Relaxed structures from a DFT study of Zr on Re's site at the I2 stacking fault on (0001) in Re (P63/mmc)

They can include metastable forms and reference structures, such as a clean host or a free molecule. Learned potentials proposed many of the starting structures, and made any amorphous part.

A guest at one site (Re143Zr), relaxed in r2SCAN:
144
Lattice="8.2762 -4.7783 0 0 9.5565 0 -1.3794 -0.7964 26.7764" pbc="T T T"
Re 6.895 -3.984 2.216
Re 2.755 -1.593 2.217
Re 5.514 -1.596 2.219
Re 1.376 0.795 2.234
Re 4.134 0.794 2.216
Re 6.894 0.794 2.213
Re -0.002 3.183 2.217
Re 2.755 3.183 2.216
Re 5.515 3.184 2.222
Re 1.375 5.573 2.219
Re 4.135 5.573 2.213
Re -0.002 7.963 2.216
Re 4.139 -2.388 4.439
Re 6.898 -2.388 4.432
Re -0.002 -0.001 4.442
Re 2.762 -0.001 4.443
Re 5.518 0 4.437
Re 1.38 2.392 4.443
Re 4.139 2.389 4.432
Re 6.898 2.39 4.439
Re 0.001 4.778 4.439
Re 2.759 4.779 4.437
Re 5.518 4.779 4.439
Re 1.381 7.168 4.432
Re 6.893 0.795 6.65
Re 4.135 5.572 6.65
Re 6.888 -3.981 6.69
Re 2.757 -1.602 6.689
Re 5.516 -1.597 6.662
Re 1.378 0.795 6.673
Re 4.143 0.797 6.689
Re -0.009 3.189 6.689
Re 2.761 3.189 6.689
Re 5.514 3.183 6.662
Re 1.375 5.575 6.662
Re -0.004 7.955 6.69
Re -0.027 -0.015 8.819
Re 2.787 -0.015 8.819
Re 1.38 2.421 8.819
Re 4.178 -2.396 8.889
Re 6.939 -2.412 8.925
Re 5.546 -0.027 8.888
Re 4.098 2.366 8.923
Re 6.859 2.381 8.889
Re 5.492 4.75 8.889
Re 0.014 4.816 8.889
Re 2.75 4.817 8.888
Re 1.381 7.215 8.925
Re 6.786 -3.969 11.141
Re 2.799 -1.693 11.141
Re 4.247 0.811 11.14
Re -0.067 3.27 11.141
Re 2.825 3.272 11.14
Re -0.044 7.861 11.141
Re 5.511 -1.59 11.161
Zr 1.378 0.796 11.234
Re 6.897 0.794 11.154
Re 5.521 3.188 11.162
Re 1.379 5.568 11.161
Re 4.136 5.576 11.154
Re 4.062 -0.751 13.326
Re 1.38 3.894 13.326
Re 6.977 4.028 13.325
Re 5.471 -3.151 13.397
Re 6.846 -0.775 13.398
Re 5.565 1.627 13.398
Re 4.191 4.006 13.398
Re 0.006 6.314 13.397
Re 2.752 6.316 13.398
Re 1.38 -0.885 13.519
Re -0.077 1.638 13.519
Re 2.837 1.638 13.52
Re 4.132 -2.382 15.626
Re 6.887 -2.386 15.638
Re 5.505 -0.001 15.626
Re 4.144 2.393 15.639
Re 6.899 2.397 15.628
Re 0.003 4.769 15.626
Re 2.752 4.768 15.626
Re 5.525 4.776 15.628
Re 1.377 7.158 15.638
Re -0.001 -0.001 15.659
Re 2.754 0 15.659
Re 1.377 2.385 15.659
Re 5.517 -3.187 17.859
Re 1.382 -0.799 17.87
Re 4.149 -0.799 17.881
Re 6.902 -0.79 17.859
Re -0.001 1.597 17.87
Re 2.766 1.597 17.871
Re 5.523 1.591 17.861
Re 1.383 3.992 17.881
Re 4.139 3.988 17.861
Re 6.892 3.979 17.881
Re -0.002 6.371 17.859
Re 2.767 6.372 17.859
Re 4.135 -2.39 20.083
Re 6.892 -2.387 20.087
Re 0.001 0.001 20.086
Re 2.757 0.001 20.082
Re 5.516 0.002 20.082
Re 1.379 2.387 20.082
Re 4.143 2.392 20.09
Re 6.899 2.388 20.082
Re -0.003 4.776 20.083
Re 2.76 4.776 20.082
Re 5.518 4.78 20.082
Re 1.378 7.162 20.087
Re 5.52 -3.184 22.317
Re 1.383 -0.796 22.319
Re 4.142 -0.794 22.312
Re 6.9 -0.795 22.318
Re 0.003 1.596 22.319
Re 2.763 1.595 22.318
Re 5.521 1.594 22.32
Re 1.383 3.984 22.312
Re 4.141 3.984 22.32
Re 6.9 3.983 22.313
Re 0.003 6.372 22.317
Re 2.761 6.373 22.318
Re 4.135 -2.39 24.536
Re 6.895 -2.392 24.539
Re -0.001 -0.001 24.537
Re 2.756 0 24.542
Re 5.515 -0.002 24.538
Re 1.378 2.387 24.542
Re 4.137 2.388 24.535
Re 6.896 2.388 24.543
Re -0.003 4.776 24.536
Re 2.756 4.777 24.538
Re 5.516 4.778 24.543
Re 1.376 7.167 24.539
Re 2.761 -3.182 26.766
Re 5.519 -3.183 26.769
Re -1.376 -0.794 26.762
Re 1.381 -0.794 26.76
Re 4.141 -0.794 26.768
Re 0.003 1.593 26.76
Re 2.762 1.595 26.769
Re 5.52 1.594 26.766
Re -1.376 3.982 26.766
Re 1.382 3.983 26.768
Re 4.141 3.983 26.766
Re 0.002 6.371 26.769

A guest at one site (Re143Zr), relaxed in r2SCAN:
144
Lattice="8.2762 -4.7783 0 0 9.5565 0 -1.3794 -0.7964 26.7764" pbc="T T T"
Re 0.003 0.002 0.006
Re 6.89 -3.982 2.212
Re 2.754 -1.594 2.195
Re 5.513 -1.595 2.209
Re 1.381 0.797 2.211
Re 4.136 0.795 2.211
Re 6.894 0.793 2.21
Re -0.004 3.182 2.195
Re 2.757 3.184 2.211
Re 5.515 3.184 2.196
Re 1.375 5.572 2.209
Re 4.134 5.573 2.21
Re -0.004 7.958 2.212
Re 4.133 -2.384 4.437
Re 0.001 0 4.415
Re 5.519 0.001 4.432
Re 4.145 2.393 4.438
Re 0.002 4.772 4.437
Re 2.76 4.779 4.432
Re 6.898 -2.383 4.453
Re 2.764 -0.003 4.454
Re 1.38 2.395 4.454
Re 6.893 2.387 4.454
Re 5.514 4.776 4.454
Re 1.385 7.165 4.453
Re 6.87 -3.969 6.582
Re 1.404 0.811 6.582
Re -0.002 7.934 6.582
Re 2.728 -1.577 6.719
Re 5.488 -1.591 6.664
Re 4.154 0.816 6.662
Re 6.903 0.77 6.662
Re -0.002 3.151 6.719
Re 2.783 3.19 6.662
Re 5.544 3.201 6.717
Re 1.367 5.548 6.664
Re 4.118 5.593 6.662
Re 4.144 -2.389 8.913
Re 6.853 -2.328 8.902
Re 2.839 0.012 8.903
Re 5.522 0.002 8.908
Re 6.872 2.321 8.901
Re 4.137 2.388 8.914
Re 1.43 2.453 8.903
Re 0.003 4.784 8.913
Re 2.763 4.782 8.908
Re 5.446 4.79 8.901
Re 1.41 7.099 8.902
Zr 0.006 0.003 8.991
Re 2.687 -1.551 11.104
Re 0.001 3.103 11.104
Re 5.59 3.227 11.103
Re 5.474 -1.581 11.165
Re 4.173 0.828 11.165
Re 6.906 0.751 11.165
Re 2.804 3.2 11.165
Re 1.367 5.531 11.165
Re 4.103 5.605 11.165
Re 6.825 -3.94 11.291
Re 1.453 0.839 11.292
Re 0 7.881 11.291
Re 5.501 -3.177 13.402
Re 1.385 -0.798 13.434
Re 4.128 -0.794 13.375
Re 6.904 -0.807 13.374
Re 0.001 1.598 13.434
Re 2.777 1.603 13.402
Re 5.525 1.603 13.375
Re 1.376 3.972 13.375
Re 4.151 3.983 13.375
Re 6.893 3.979 13.431
Re 0 6.353 13.402
Re 2.753 6.383 13.374
Re 4.133 -2.389 15.646
Re 6.891 -2.386 15.644
Re 2.762 0 15.643
Re 5.515 -0.001 15.632
Re 1.381 2.392 15.643
Re 4.138 2.389 15.646
Re 6.893 2.383 15.642
Re -0.002 4.774 15.646
Re 2.757 4.777 15.632
Re 5.511 4.778 15.642
Re 1.379 7.16 15.644
Re -0.003 -0.002 15.655
Re 5.521 -3.186 17.852
Re 1.384 -0.796 17.858
Re 4.144 -0.796 17.852
Re 6.899 -0.792 17.855
Re 0.003 1.596 17.858
Re 2.759 1.593 17.857
Re 5.517 1.592 17.852
Re 1.382 3.987 17.852
Re 4.137 3.981 17.852
Re 6.897 3.982 17.865
Re 0.002 6.374 17.852
Re 2.763 6.371 17.855
Re 4.136 -2.39 20.084
Re 6.895 -2.391 20.083
Re -0.001 -0.001 20.081
Re 2.757 -0.002 20.086
Re 5.515 -0.001 20.087
Re 1.377 2.389 20.086
Re 4.138 2.389 20.081
Re 6.895 2.386 20.086
Re -0.002 4.777 20.084
Re 2.757 4.776 20.087
Re 5.514 4.778 20.086
Re 1.377 7.166 20.083
Re 5.521 -3.185 22.313
Re 1.382 -0.795 22.314
Re 4.141 -0.796 22.31
Re 6.901 -0.795 22.305
Re 0.002 1.594 22.314
Re 2.76 1.593 22.306
Re 5.518 1.594 22.313
Re 1.381 3.984 22.31
Re 4.14 3.982 22.313
Re 6.899 3.983 22.305
Re 0.002 6.374 22.313
Re 2.762 6.373 22.305
Re 4.136 -2.392 24.536
Re 6.895 -2.389 24.538
Re -0.004 -0.003 24.529
Re 2.756 -0.002 24.533
Re 5.514 -0.002 24.534
Re 1.376 2.387 24.533
Re 4.133 2.386 24.541
Re 6.893 2.388 24.527
Re -0.004 4.778 24.536
Re 2.755 4.777 24.534
Re 5.515 4.776 24.527
Re 1.379 7.165 24.538
Re 2.762 -3.185 26.767
Re 5.52 -3.184 26.761
Re 1.382 -0.796 26.762
Re 4.14 -0.794 26.761
Re 0.002 1.594 26.762
Re 2.76 1.593 26.768
Re 5.52 1.595 26.76
Re -1.378 3.985 26.767
Re 1.382 3.983 26.761
Re 4.141 3.983 26.76
Re 0.002 6.373 26.761

A guest at one site (Re143Zr), relaxed in r2SCAN:
144
Lattice="8.2762 -4.7783 0 0 9.5565 0 -1.3794 -0.7964 26.7764" pbc="T T T"
Re 6.885 -3.981 2.214
Re 2.757 -1.604 2.214
Re 5.52 -1.598 2.218
Re 1.377 0.795 2.195
Re 4.144 0.798 2.215
Re 6.895 0.794 2.199
Re -0.01 3.19 2.214
Re 2.763 3.19 2.215
Re 5.509 3.181 2.219
Re 1.376 5.58 2.218
Re 4.135 5.574 2.199
Re -0.005 7.953 2.214
Re -0.039 -0.023 4.327
Re 2.799 -0.021 4.328
Re 1.382 2.435 4.328
Re 4.171 -2.397 4.438
Re 5.544 -0.022 4.438
Re 6.866 2.38 4.437
Re 0.009 4.811 4.438
Re 2.753 4.812 4.438
Re 5.494 4.756 4.437
Re 6.939 -2.413 4.499
Re 4.099 2.367 4.498
Re 1.38 7.216 4.499
Zr 1.372 0.792 6.64
Re 6.815 -3.995 6.694
Re 2.805 -1.654 6.696
Re 5.519 -1.597 6.692
Re 4.21 0.783 6.695
Re 6.894 0.793 6.693
Re 5.512 3.182 6.691
Re -0.03 3.256 6.696
Re 2.783 3.254 6.695
Re 1.377 5.578 6.692
Re 4.134 5.574 6.693
Re -0.052 7.899 6.694
Re 4.162 -2.389 8.927
Re 6.933 -2.408 8.886
Re 5.534 -0.016 8.927
Re 4.107 2.371 8.887
Re 6.877 2.388 8.928
Re 0.012 4.799 8.927
Re 2.753 4.8 8.927
Re 5.507 4.762 8.928
Re 1.381 7.208 8.886
Re -0.017 -0.01 9.016
Re 2.78 -0.009 9.016
Re 1.382 2.412 9.016
Re 6.891 -3.982 11.169
Re 2.761 -1.598 11.168
Re 5.526 -1.598 11.171
Re 1.38 0.796 11.211
Re 4.144 0.796 11.169
Re 6.897 0.796 11.178
Re -0.003 3.19 11.168
Re 2.762 3.191 11.169
Re 5.509 3.181 11.169
Re 1.379 5.585 11.171
Re 4.138 5.575 11.178
Re -0.003 7.959 11.169
Re 5.514 -3.184 13.397
Re 1.38 -0.8 13.398
Re 4.139 -0.797 13.388
Re 6.895 -0.793 13.395
Re -0.003 1.595 13.398
Re 2.764 1.596 13.4
Re 5.522 1.593 13.395
Re 1.38 3.983 13.388
Re 4.141 3.985 13.395
Re 6.897 3.982 13.387
Re 0 6.368 13.397
Re 2.761 6.367 13.395
Re 4.135 -2.39 15.635
Re 6.893 -2.389 15.64
Re -0.003 -0.002 15.637
Re 2.757 -0.001 15.636
Re 5.515 -0.001 15.635
Re 1.378 2.388 15.636
Re 4.139 2.39 15.641
Re 6.896 2.388 15.636
Re -0.002 4.776 15.635
Re 2.757 4.777 15.635
Re 5.516 4.778 15.636
Re 1.378 7.164 15.64
Re 5.519 -3.184 17.846
Re 6.899 -0.795 17.849
Re 2.761 1.594 17.848
Re 5.52 1.594 17.849
Re 4.141 3.984 17.849
Re 0.002 6.372 17.846
Re 2.761 6.372 17.849
Re 1.382 -0.795 17.851
Re 4.14 -0.795 17.851
Re 0.002 1.594 17.851
Re 1.381 3.983 17.851
Re 6.899 3.983 17.853
Re 4.137 -2.391 20.082
Re 6.896 -2.391 20.082
Re -0.001 -0.001 20.082
Re 2.758 -0.001 20.082
Re 5.517 -0.001 20.08
Re 1.378 2.389 20.082
Re 4.138 2.389 20.082
Re 6.896 2.388 20.082
Re -0.002 4.778 20.082
Re 2.757 4.778 20.08
Re 5.516 4.778 20.082
Re 1.377 7.167 20.082
Re 5.519 -3.184 22.308
Re 1.382 -0.794 22.294
Re 4.141 -0.794 22.3
Re 6.899 -0.796 22.301
Re 0.003 1.594 22.294
Re 2.762 1.595 22.306
Re 5.521 1.594 22.3
Re 1.383 3.983 22.3
Re 4.141 3.984 22.3
Re 6.9 3.984 22.294
Re 0.002 6.372 22.308
Re 2.76 6.373 22.301
Re 4.133 -2.389 24.531
Re 6.894 -2.391 24.536
Re -0.003 -0.002 24.541
Re 2.756 0 24.535
Re 5.515 -0.002 24.532
Re 1.378 2.387 24.535
Re 4.138 2.389 24.531
Re 6.895 2.388 24.536
Re -0.003 4.774 24.531
Re 2.756 4.777 24.532
Re 5.515 4.777 24.536
Re 1.376 7.166 24.536
Re 5.52 -3.184 26.738
Re 2.761 1.594 26.739
Re 0.003 6.372 26.738
Re 2.765 -3.184 26.754
Re 1.385 -0.796 26.758
Re 4.143 -0.798 26.752
Re 0.003 1.598 26.758
Re 5.516 1.594 26.753
Re -1.375 3.987 26.754
Re 1.38 3.987 26.752
Re 4.139 3.98 26.753
Re 6.897 3.982 26.757

A guest at one site (Re143Zr), relaxed in r2SCAN:
144
Lattice="8.2762 -4.7783 0 0 9.5565 0 -1.3794 -0.7964 26.7764" pbc="T T T"
Re 6.94 -2.411 0.038
Re 4.108 2.372 0.028
Re 1.382 7.216 0.038
Re 6.813 -3.999 2.229
Re 2.806 -1.652 2.229
Re 5.518 -1.595 2.225
Zr 1.365 0.788 2.214
Re 4.205 0.78 2.229
Re 6.894 0.794 2.228
Re 5.508 3.18 2.226
Re -0.028 3.256 2.229
Re 2.778 3.252 2.229
Re 1.377 5.576 2.225
Re 4.134 5.573 2.228
Re -0.056 7.9 2.229
Re 6.934 -2.411 4.42
Re 4.106 2.37 4.425
Re 1.379 7.211 4.42
Re 4.167 -2.395 4.476
Re 5.539 -0.022 4.475
Re 6.867 2.382 4.476
Re 0.01 4.806 4.476
Re 2.75 4.808 4.475
Re 5.496 4.757 4.476
Re -0.032 -0.019 4.576
Re 2.79 -0.014 4.573
Re 1.383 2.423 4.573
Re 6.888 -3.982 6.699
Re 2.757 -1.602 6.698
Re 5.521 -1.597 6.706
Re 1.377 0.795 6.727
Re 4.142 0.796 6.697
Re 6.895 0.795 6.716
Re -0.008 3.188 6.698
Re 2.76 3.189 6.697
Re 5.508 3.18 6.705
Re 1.377 5.58 6.706
Re 4.136 5.574 6.716
Re -0.004 7.956 6.699
Re 4.144 -2.388 8.924
Re 6.902 -2.389 8.937
Re -0.003 -0.002 8.925
Re 2.765 -0.001 8.927
Re 5.521 -0.002 8.925
Re 1.381 2.395 8.927
Re 4.139 2.389 8.937
Re 6.895 2.39 8.925
Re 0.004 4.782 8.924
Re 2.758 4.782 8.925
Re 5.518 4.776 8.925
Re 1.382 7.171 8.937
Re 6.896 -3.983 11.166
Re 2.759 -1.593 11.168
Re 5.516 -1.592 11.164
Re 1.379 0.796 11.156
Re 4.138 0.796 11.166
Re 6.897 0.796 11.168
Re 0 3.186 11.168
Re 2.759 3.186 11.166
Re 5.518 3.186 11.165
Re 1.38 5.573 11.164
Re 4.138 5.575 11.168
Re -0.001 7.964 11.166
Re 5.518 -3.185 13.38
Re 1.38 -0.795 13.384
Re 4.139 -0.796 13.383
Re 6.897 -0.797 13.383
Re 0.002 1.593 13.384
Re 2.76 1.594 13.383
Re 5.518 1.593 13.383
Re 1.38 3.983 13.383
Re 4.139 3.983 13.383
Re 6.897 3.982 13.384
Re 0.001 6.371 13.38
Re 2.758 6.372 13.383
Re 4.137 -2.39 15.628
Re 6.896 -2.391 15.627
Re -0.001 -0.001 15.628
Re 2.757 -0.001 15.629
Re 5.517 0 15.626
Re 1.378 2.388 15.629
Re 4.137 2.388 15.627
Re 6.896 2.388 15.629
Re -0.002 4.778 15.628
Re 2.758 4.778 15.626
Re 5.516 4.778 15.629
Re 1.377 7.167 15.627
Re 5.52 -3.184 17.846
Re 1.383 -0.794 17.832
Re 4.141 -0.794 17.838
Re 6.899 -0.796 17.836
Re 0.004 1.594 17.832
Re 2.763 1.595 17.844
Re 5.521 1.593 17.838
Re 1.383 3.984 17.838
Re 4.14 3.985 17.838
Re 6.9 3.984 17.831
Re 0.003 6.372 17.846
Re 2.76 6.373 17.836
Re 4.134 -2.388 20.07
Re 6.895 -2.39 20.074
Re -0.001 -0.001 20.081
Re 2.758 0.001 20.073
Re 5.517 -0.001 20.071
Re 1.379 2.388 20.073
Re 4.14 2.39 20.07
Re 6.896 2.389 20.073
Re -0.001 4.775 20.07
Re 2.758 4.778 20.071
Re 5.517 4.778 20.073
Re 1.378 7.167 20.074
Re 5.521 -3.183 22.275
Re 1.385 -0.796 22.296
Re 4.143 -0.798 22.291
Re 6.901 -0.792 22.294
Re 0.004 1.598 22.296
Re 2.763 1.595 22.278
Re 5.518 1.594 22.291
Re 1.381 3.987 22.291
Re 4.139 3.981 22.291
Re 6.897 3.982 22.296
Re 0.004 6.373 22.275
Re 2.765 6.373 22.294
Re 4.141 -2.393 24.531
Re 6.887 -2.387 24.53
Re -0.001 -0.001 24.508
Re 2.764 0.001 24.531
Re 5.516 -0.001 24.514
Re 1.383 2.393 24.531
Re 4.13 2.385 24.53
Re 6.894 2.379 24.53
Re -0.002 4.783 24.531
Re 2.757 4.778 24.514
Re 5.507 4.78 24.53
Re 1.377 7.158 24.53
Re 1.418 -0.811 26.65
Re 0.007 1.633 26.65
Re 6.862 3.962 26.644
Re 5.49 1.584 26.749
Re 4.117 3.962 26.749
Re 2.791 -3.191 26.75
Re 4.164 -0.818 26.752
Re -1.369 4.013 26.75
Re 1.374 4.016 26.752

A guest at one site (Re143Zr), relaxed in r2SCAN:
144
Lattice="8.2762 -4.7783 0 0 9.5565 0 -1.3794 -0.7964 26.7764" pbc="T T T"
Zr 0.017 0.01 0.003
Re 2.716 -1.571 2.182
Re 5.486 -1.587 2.247
Re 4.159 0.816 2.248
Re 6.903 0.764 2.245
Re -0.003 3.138 2.182
Re 2.786 3.194 2.248
Re 5.546 3.202 2.193
Re 1.369 5.544 2.247
Re 4.113 5.596 2.245
Re 6.859 -3.968 2.347
Re -0.007 7.924 2.347
Re 1.414 0.816 2.353
Re 4.133 -2.386 4.466
Re 6.898 -2.381 4.467
Re 0 0 4.487
Re 2.767 -0.003 4.467
Re 5.518 0 4.482
Re 1.381 2.398 4.467
Re 4.145 2.393 4.467
Re 6.892 2.384 4.466
Re 0 4.772 4.466
Re 2.759 4.779 4.482
Re 5.511 4.776 4.466
Re 1.387 7.164 4.467
Re 6.891 -3.982 6.702
Re 2.756 -1.596 6.725
Re 5.512 -1.594 6.704
Re 1.379 0.796 6.7
Re 4.136 0.797 6.707
Re 6.896 0.792 6.706
Re -0.004 3.185 6.725
Re 2.758 3.184 6.707
Re 5.513 3.183 6.721
Re 1.375 5.57 6.704
Re 4.134 5.576 6.706
Re -0.003 7.959 6.702
Re 4.142 -2.389 8.92
Re 6.899 -2.388 8.915
Re 0.001 0.001 8.907
Re 2.76 0 8.915
Re 5.519 0 8.919
Re 1.38 2.39 8.915
Re 4.137 2.389 8.919
Re 6.897 2.39 8.915
Re 0.002 4.781 8.92
Re 2.76 4.779 8.919
Re 5.519 4.778 8.915
Re 1.381 7.168 8.915
Re 6.897 -3.983 11.168
Re 2.759 -1.593 11.158
Re 5.518 -1.595 11.166
Re 1.379 0.796 11.169
Re 4.137 0.794 11.165
Re 6.896 0.797 11.166
Re 0 3.186 11.158
Re 2.756 3.186 11.165
Re 5.514 3.184 11.159
Re 1.378 5.577 11.166
Re 4.138 5.573 11.166
Re -0.001 7.965 11.168
Re 5.519 -3.188 13.381
Re 1.379 -0.795 13.379
Re 4.138 -0.798 13.378
Re 6.898 -0.797 13.378
Re 0 1.592 13.379
Re 2.758 1.593 13.379
Re 5.518 1.594 13.38
Re 1.378 3.983 13.378
Re 4.139 3.982 13.38
Re 6.896 3.982 13.376
Re -0.001 6.374 13.381
Re 2.759 6.372 13.378
Re 4.138 -2.39 15.62
Re 6.895 -2.389 15.624
Re -0.004 -0.002 15.613
Re 2.756 -0.002 15.62
Re 5.515 -0.001 15.619
Re 1.376 2.388 15.62
Re 4.134 2.387 15.623
Re 6.894 2.389 15.614
Re -0.001 4.779 15.62
Re 2.757 4.777 15.619
Re 5.516 4.776 15.614
Re 1.378 7.166 15.624
Re 5.521 -3.184 17.837
Re 1.382 -0.796 17.838
Re 4.141 -0.795 17.835
Re 6.899 -0.792 17.836
Re 0.002 1.595 17.838
Re 2.759 1.593 17.836
Re 5.519 1.595 17.838
Re 1.382 3.984 17.835
Re 4.14 3.982 17.838
Re 0.003 6.374 17.837
Re 2.764 6.371 17.836
Re 6.9 3.984 17.851
Re 6.895 -2.392 20.049
Re 1.376 7.167 20.049
Re 4.134 -2.39 20.065
Re 0.003 0.002 20.066
Re 2.759 0.002 20.063
Re 5.518 -0.004 20.063
Re 1.381 2.389 20.063
Re 4.137 2.388 20.051
Re 6.895 2.385 20.065
Re -0.003 4.775 20.065
Re 2.755 4.781 20.063
Re 5.512 4.779 20.065
Re 5.521 -3.176 22.299
Re 1.389 -0.798 22.298
Re 4.14 -0.795 22.283
Re 6.899 -0.801 22.294
Re 0.003 1.602 22.298
Re 2.767 1.598 22.294
Re 5.515 1.59 22.3
Re 1.381 3.983 22.283
Re 4.135 3.981 22.3
Re 6.899 3.983 22.272
Re 0.009 6.369 22.299
Re 2.756 6.375 22.294
Re 0.033 0.019 24.418
Re 6.89 2.352 24.424
Re 5.482 4.791 24.424
Re 4.107 -2.384 24.52
Re 2.78 0.021 24.52
Re 5.525 -0.032 24.523
Re 1.408 2.397 24.52
Re -0.011 4.749 24.52
Re 2.735 4.801 24.523
Re 6.895 -2.435 24.581
Re 4.168 2.406 24.572
Re 1.339 7.189 24.581
Re 2.76 -3.185 26.772
Re 5.471 -3.126 26.768
Re 1.463 -0.779 26.769
Re 4.141 -0.795 26.769
Re 5.499 1.529 26.769
Re 2.768 1.598 26.771
Re 0.057 1.657 26.769
Re -1.378 3.983 26.772
Re 1.382 3.984 26.769
Re 4.074 3.998 26.769
Re 0.028 6.301 26.768
